Relaxed structures: amorphous Si70P16Mg14 oxide

A learned potential made each cell by melting and quenching, and DFT then relaxed it at 0 K.

A cell of the glass, with its volume free (Mg4O67P6Si24), relaxed in r2SCAN+rVV10:
101
Lattice="11.1253 0 0 0 11.1253 0 0 0 11.1253" pbc="T T T"
Mg 10.368 1.021 0.137
P 5.415 11.116 0.085
O 1.771 8.443 0.308
O 6.136 9.773 0.315
O 3.465 2.205 0.396
Si 6.557 4.31 0.748
Si 5.353 8.387 0.688
O 0.062 2.497 0.995
O 8.786 0.087 1.205
O 2.033 4.804 1.212
O 3.998 8.924 1.397
O 5.275 0.676 1.457
O 6.265 7.435 1.544
Si 4.511 2.141 1.616
O 5.593 3.297 1.551
P 2.488 8.632 1.669
O 7.28 5.164 1.913
O 2.688 7.119 2.179
Si 1.721 5.797 2.428
O 8.912 7.081 2.4
Si 0.278 2.422 2.532
Si 7.308 6.673 2.488
P 8.496 10.503 2.528
O 0.199 6.395 2.577
O 1.848 9.536 2.606
O 7.409 9.533 2.611
O 1.349 1.333 3.088
O 3.843 2.152 3.053
O 9.873 9.96 3.075
O 9.984 2.087 3.283
O 0.681 3.835 3.294
P 10.023 6.672 3.424
O 8.143 0.562 3.631
O 2.614 5.23 3.742
Si 2.677 1.517 3.979
O 6.709 6.736 3.979
O 9.605 5.43 4.136
O 4.328 8.775 4.083
Mg 3.733 6.999 4.194
O 10.269 7.844 4.343
P 9.281 1.314 4.416
O 3.143 0.161 4.643
Si 1.661 4.126 4.552
O 1.905 7.509 4.679
Si 10.128 9.613 4.699
O 10.208 0.281 5.045
O 2.37 2.765 5.042
Si 3.93 9.921 5.065
O 8.721 2.326 5.368
Mg 8.723 4.248 5.359
O 0.449 9.466 5.546
O 8.727 9.479 5.501
Si 6.593 6.531 5.593
O 0.857 4.951 5.672
O 4.915 6.212 5.776
P 1.573 8.44 5.789
O 5.245 10.456 5.824
O 7.413 5.308 6.13
O 2.809 9.274 6.205
O 6.834 7.909 6.389
Si 7.96 8.992 6.824
O 5.047 3.858 6.992
Si 1.263 5.834 6.984
O 1.152 7.493 6.965
Si 4.446 5.348 7.117
O 2.825 5.425 7.183
Si 5.705 10.898 7.284
O 5.711 1.375 7.377
O 7.159 10.224 7.578
O 9.1 8.374 7.766
O 0.152 5.403 8.029
Si 5.701 2.817 8.076
O 4.56 10.344 8.294
O 7.21 3.128 8.548
O 5.032 6.032 8.45
O 2.788 1.147 9.075
O 2.167 9.659 9.193
Si 3.321 10.746 9.219
O 4.658 2.948 9.332
O 9.601 3.917 9.32
Si 9.458 8.137 9.347
Si 10.368 5.326 9.38
O 9.297 6.51 9.555
O 11.066 8.367 9.55
Si 8.359 2.936 9.705
O 8.944 1.455 9.934
Si 3.239 2.45 9.93
O 2.07 3.555 9.869
Si 4.663 6.159 10.015
O 6.276 0.726 10.248
O 3.08 5.887 10.231
O 8.551 9.055 10.237
Si 0.956 9.378 10.282
O 4.953 7.693 10.427
Mg 8.049 10.856 10.42
O 0.371 5.45 10.542
Si 1.871 4.918 10.724
O 3.988 10.792 10.742
O 0.355 10.702 10.843
O 5.606 5.211 10.917
O 7.679 3.51 11.071

A cell of the glass, with its volume free (Mg5O63P4Si24), relaxed in r2SCAN+rVV10:
96
Lattice="11.1687 0 0 0 11.1687 0 0 0 11.1687" pbc="T T T"
O 8.481 6.996 0.172
Si 1.502 11.077 0.321
O 5.306 3.8 0.431
Si 6.735 3.05 0.63
O 0.632 6.013 0.578
O 4.666 9.595 0.653
O 10.679 3.669 0.818
O 7.985 4.078 0.787
O 3.211 5.492 0.946
Si 2.071 6.623 0.951
O 1.415 9.689 1.1
O 1.596 1.104 1.408
Si 4.146 4.302 1.476
Si 9.348 4.075 1.664
O 3.15 3.095 1.821
Si 8.439 6.819 1.821
O 4.206 0.682 1.851
O 6.707 2.267 2.071
Si 4.688 10.303 2.139
Si 2.922 1.572 2.232
O 9.458 5.571 2.221
O 1.971 7.49 2.307
O 6.946 6.296 2.356
O 8.834 8.145 2.515
Si 1.924 9.104 2.538
O 4.849 4.781 2.831
O 6.116 10.277 2.847
O 9.128 2.953 2.871
O 3.425 9.605 2.927
Mg 8.065 9.79 2.862
O 9.664 10.871 2.874
Si 7.526 2.659 3.424
Si 6.19 5.393 3.453
O 0.877 9.647 3.624
O 2.591 1.423 3.813
O 7.13 4.152 3.96
Si 10.769 10.629 3.959
Mg 10.456 2.48 4.248
O 0.099 0.851 4.642
O 7.471 1.652 4.63
Mg 6.428 11.125 4.7
O 5.707 6.126 4.808
O 7.867 9.821 4.843
O 4.651 0.552 4.914
O 0.356 4.046 4.916
P 3.283 1.074 5.181
O 10.374 9.928 5.488
O 3.351 2.483 5.853
O 9.303 7.658 5.924
Si 8.938 9.252 5.874
O 2.428 0.175 6.021
O 9.518 3.216 5.976
P 10.768 4.073 6.207
Si 6.268 6.434 6.262
O 6.524 8.027 6.304
Mg 0.578 11.136 6.351
O 7.732 5.646 6.475
Mg 7.511 3.486 6.572
O 10.381 5.468 6.747
O 5.57 3.604 6.807
Si 9.104 6.455 6.953
Si 4.245 2.855 7.199
O 5.845 10.331 7.301
O 0.478 3.492 7.355
O 8.352 9.532 7.392
Si 6.806 9.043 7.535
O 5.397 6.159 7.589
O 4.619 1.436 7.911
O 10.929 0.12 8.065
O 3.037 3.448 8.197
Si 5.775 0.426 8.334
O 7.289 1.004 8.314
O 8.209 3.455 8.388
O 2.476 6.999 8.429
O 8.975 6.904 8.502
Si 1.496 3.365 8.622
O 6.472 8.211 8.895
Si 5.882 6.68 9.046
Si 8.073 2.133 9.203
P 10.968 0.913 9.317
O 0.988 1.919 9.254
O 3.751 8.997 9.352
P 3.229 7.531 9.55
O 9.62 1.578 9.638
O 7.015 5.733 9.69
O 1.14 4.354 9.836
O 5.376 11.025 9.789
Si 8.573 6.189 9.942
O 4.538 6.733 9.955
O 9.822 5.168 10.104
Si 4.158 10.188 10.41
O 2.81 11.093 10.535
O 0.149 0.068 10.569
O 7.169 2.116 10.571
Si 0.005 4.803 10.893
O 2.474 7.633 10.902

A cell of the glass, with its volume free (Mg5O66P6Si23), relaxed in r2SCAN+rVV10:
100
Lattice="11.1591 0 0 0 11.1591 0 0 0 11.1591" pbc="T T T"
O 7.472 5.354 0.131
O 10.629 0.41 0.62
O 5.163 4.623 0.808
Si 9.958 10.07 0.764
O 3.769 9.489 0.871
O 8.508 7.536 0.987
Si 2.993 8.094 1.001
Si 5.081 10.415 1.137
Si 2.255 3.225 1.177
O 0.04 9.132 1.243
O 6.368 9.449 1.241
O 9.25 2.559 1.296
O 4.018 6.873 1.26
O 0.718 2.795 1.396
Si 10.626 1.755 1.53
O 3.207 1.982 1.548
Si 4.125 5.385 1.808
Si 7.736 8.769 1.752
O 2.758 4.547 2.005
O 8.855 9.927 2.009
O 2.052 8.107 2.331
O 4.723 0.102 2.492
Si 0.56 8.626 2.658
O 9.728 5.112 2.825
Si 3.582 1.18 2.9
Mg 8.528 3.48 2.92
O 10.777 1.141 3.028
O 7.21 7.952 3.041
O 7.1 4.766 3.159
O 10.858 7.345 3.212
O 4.726 5.499 3.325
O 2.218 0.496 3.477
O 7.375 1.974 3.799
P 10.108 6.142 3.809
O 0.444 9.807 3.775
Si 0.67 0.258 3.863
O 4.059 2.251 3.998
P 6.014 5.124 4.093
Si 7.501 7.517 4.529
O 8.948 6.748 4.649
O 11.032 5.54 4.871
O 6.37 6.387 4.939
P 8.152 1.748 5.053
O 5.654 4.007 5.065
O 8.544 0.242 5.193
O 9.207 2.841 5.175
O 0.294 0.81 5.351
Si 4.333 3.037 5.378
O 7.46 8.829 5.392
O 0.653 3.278 5.888
O 3.153 3.951 5.885
Si 7.769 10.218 6.15
Si 0.35 4.873 6.26
O 6.287 10.899 6.359
P 0.646 1.826 6.459
O 4.801 1.969 6.482
O 7.404 2.029 6.482
O 1.643 5.71 6.652
Si 6.068 1.186 7.044
O 1.859 1.307 7.131
Mg 8.618 3.559 7.218
Si 2.958 4.939 7.301
O 4.532 5.297 7.305
O 10.561 1.906 7.409
O 7.213 4.836 7.386
O 10.298 5.001 7.376
O 8.657 9.914 7.377
O 6.096 7.239 7.849
Si 5.969 5.597 7.943
O 2.327 3.779 8.267
Mg 2.054 10.695 8.321
O 2.266 8.71 8.432
O 6.106 1.144 8.644
O 2.749 6.231 8.809
O 0.19 10.958 8.815
O 3.719 0.014 8.986
Si 10.755 1.278 8.979
O 6.022 9.778 9.02
Mg 9.442 10.277 8.979
Si 10.044 5.059 9.076
Si 5.865 8.197 9.127
O 9.106 3.779 9.212
P 2.843 7.646 9.303
Si 5.207 0 9.44
O 9.25 1.105 9.488
Si 1.452 3.696 9.599
O 5.676 5.16 9.578
O 0.592 2.319 9.701
O 0.358 4.905 9.722
O 9.333 6.389 9.724
O 4.348 7.93 9.679
O 6.948 7.648 10.177
Mg 8.469 2.497 10.575
O 9.255 9.524 10.638
O 6.637 3.088 10.744
O 2.489 3.68 10.818
P 6.241 4.51 10.848
Si 8.15 6.791 10.774
O 2.198 7.748 10.763
O 5.377 0.232 11.049

A cell of the glass, with its volume free (Mg5O63P4Si24), relaxed in r2SCAN+rVV10:
96
Lattice="11.1236 0 0 0 11.1236 0 0 0 11.1236" pbc="T T T"
O 1.898 1.97 0.094
Si 2.225 6.251 0.235
O 6.498 2.727 0.256
O 1.763 7.755 0.479
O 9.624 9.879 0.504
P 7.206 4.015 0.614
O 6.174 5.104 0.72
O 3.746 6.02 0.717
Mg 2.348 0.207 0.834
Si 10.899 4.77 0.806
O 5.258 8.626 0.769
O 1.296 5.253 1.109
O 10.65 3.291 1.218
O 7.426 0.669 1.423
O 0.395 0.26 1.592
Si 4.829 5.381 1.656
O 9.771 5.642 1.762
O 2.92 9.634 1.803
Mg 0.885 2.128 1.884
Si 1.764 8.435 1.934
Si 10.485 10.212 1.904
O 7.975 3.849 1.951
Si 4.56 9.402 2.015
O 4.425 3.956 2.252
O 0.28 8.894 2.252
O 5.239 10.833 2.259
O 2.765 1.343 2.62
Si 6.5 0.579 2.78
P 8.939 4.871 2.806
O 5.435 6.322 2.799
O 2.345 7.38 3.028
O 5.926 2.031 3.191
O 9.601 10.357 3.269
O 7.921 5.872 3.366
O 4.592 8.631 3.416
Si 4.995 3.259 3.614
O 9.65 4.128 3.834
O 7.323 0.017 4.03
Si 6.396 5.879 4.031
P 2.573 1.739 4.085
O 1.203 2.453 4.081
Si 3.296 7.999 4.212
O 5.929 4.359 4.398
O 3.685 2.848 4.457
Si 8.9 0.003 4.557
O 9.552 1.405 4.848
Mg 10.66 2.949 5.034
O 2.476 9.116 5
O 2.778 0.694 5.133
O 3.926 6.904 5.23
O 6.497 6.931 5.216
O 0.764 6.886 5.799
O 8.848 10.246 6.021
Si 5.215 7.546 6.073
O 5.098 9.102 6.229
Mg 3.605 10.352 6.155
O 11.091 4.483 6.315
Mg 1.345 8.62 6.436
P 0.677 5.72 6.741
O 2.136 5.378 7.237
O 5.278 6.734 7.459
Si 8.526 10.697 7.564
O 2.236 9.763 7.664
O 9.418 0.903 7.825
O 6.941 11.036 7.761
O 0.073 6.399 8.046
O 4.291 0.055 8.131
O 8.863 3.342 8.42
O 6.592 4.699 8.579
O 1.893 1.038 8.651
Si 2.575 4.918 8.745
Si 5.424 5.821 8.732
O 8.787 6.039 8.739
Si 2.755 10.786 8.813
Si 5.718 10.765 8.788
O 4.163 4.833 8.883
O 8.928 9.73 8.852
Si 9.459 1.949 9.036
Si 8.114 4.616 9
O 1.856 3.568 9.102
Si 10.246 6.42 9.35
O 5.654 9.236 9.281
O 10.9 2.175 9.625
Si 1.396 2.145 9.719
O 2.125 6.081 9.771
O 5.707 6.784 10.003
O 10.184 7.851 10.055
O 6.026 0.488 10.176
O 8.489 1.447 10.245
Si 9.099 9.037 10.341
O 2.907 10.41 10.335
O 10.636 5.276 10.406
Si 6.056 8.285 10.508
O 8.191 4.416 10.67
O 7.654 8.416 10.774
Si 7.143 1.207 11.06
